Relaxed point defects in PtSi2 (Fm-3m)

Each is one defect in a periodic cell, named by the atoms that it adds and removes. Nearby atoms may have rearranged, and its site needn't be the most stable one. Unless it was free, the lattice is the bulk crystal's, which may come from another functional.

P in place of one Pt atom (PPt15Si32), relaxed in r2SCAN:
48
Lattice="-5.7655 5.7655 -5.7655 5.7655 5.7655 -5.7655 5.7655 -5.7655 -5.7655" pbc="T T T"
Si 4.311 4.31 -15.834
Pt 5.771 2.877 -14.404
Pt 2.876 5.768 -14.404
Si 4.334 1.442 -12.97
Si 7.207 1.442 -12.971
Si 1.466 1.462 -12.987
Si 1.445 4.331 -12.968
Si 4.331 4.329 -12.967
Si 1.445 7.205 -12.969
P 0.003 0.009 -11.522
Pt 5.771 0.001 -11.53
Pt 2.9 2.894 -11.529
Pt 0.004 5.768 -11.529
Si 1.467 -1.456 -10.071
Si 4.334 -1.438 -10.09
Si 7.207 -1.439 -10.09
Si 4.335 1.442 -10.089
Si 7.206 1.443 -10.089
Si -1.457 1.466 -10.067
Si 1.466 1.465 -10.068
Si -1.435 4.33 -10.091
Si 1.445 4.33 -10.09
Si 4.331 4.329 -10.091
Si -1.435 7.205 -10.09
Si 1.445 7.205 -10.09
Pt 5.77 -2.87 -8.654
Pt 5.771 2.878 -8.654
Pt -2.867 5.767 -8.656
Pt 2.878 5.769 -8.656
Pt 2.899 0.003 -8.638
Pt 0.005 2.897 -8.637
Si 4.311 -4.301 -7.222
Si 1.444 -1.436 -7.202
Si 4.33 -1.434 -7.203
Si -1.434 1.441 -7.203
Si 1.444 1.442 -7.203
Si 4.331 1.441 -7.203
Si -4.3 4.311 -7.22
Si -1.431 4.327 -7.204
Si 1.444 4.328 -7.203
Si 4.312 4.312 -7.22
Pt 2.876 -2.871 -5.764
Pt 0.005 0.002 -5.765
Pt -2.866 2.874 -5.765
Pt 2.877 2.874 -5.763
Si 1.444 -1.437 -4.327
Si -1.434 1.442 -4.327
Si 1.444 1.441 -4.326

P in place of one Si atom (PPt16Si31), relaxed in r2SCAN:
48
Lattice="-5.7655 5.7655 -5.7655 5.7655 5.7655 -5.7655 5.7655 -5.7655 -5.7655" pbc="T T T"
Si 4.328 4.325 -15.848
Pt 2.88 5.766 -14.409
Si 7.212 1.444 -12.97
Si 4.33 4.328 -12.971
Si 1.446 7.21 -12.97
Pt 2.913 2.911 -11.554
Pt 0.003 5.776 -11.531
Si 7.212 -1.438 -10.088
P 1.447 1.444 -10.088
Si 4.356 1.444 -10.088
Si 7.212 1.444 -10.088
Si 10.067 1.444 -10.088
Si 4.331 4.329 -10.083
Si 1.447 4.354 -10.088
Si -1.436 7.21 -10.088
Si 1.447 7.21 -10.088
Si 1.447 10.065 -10.087
Pt -2.875 5.766 -8.654
Pt 2.913 -0.022 -8.622
Pt -0.019 2.91 -8.622
Pt 5.778 2.888 -8.644
Pt 2.891 5.776 -8.644
Pt 0.003 8.643 -8.644
Si 4.328 -4.316 -7.207
Si 1.441 -1.441 -7.203
Si 4.33 -1.439 -7.205
Si 7.207 -1.436 -7.207
Si -1.438 1.439 -7.203
Si 1.447 1.444 -7.178
Si 4.331 1.449 -7.203
Si -4.314 4.325 -7.207
Si -1.437 4.327 -7.205
Si 1.451 4.329 -7.203
Si 4.329 4.327 -7.205
Si -1.434 7.205 -7.207
Pt 2.88 -2.877 -5.766
Pt 0.003 0 -5.756
Pt -2.875 2.878 -5.766
Pt 2.891 2.888 -5.756
Pt 5.747 5.745 -5.787
Pt 0.013 5.766 -5.766
Si 1.446 -1.439 -4.322
Si 4.327 -1.437 -4.327
Si -1.436 1.444 -4.322
Si 1.447 1.444 -4.322
Si -1.434 4.325 -4.327
Pt 0.003 2.888 -2.889
Si 1.447 1.445 -1.467
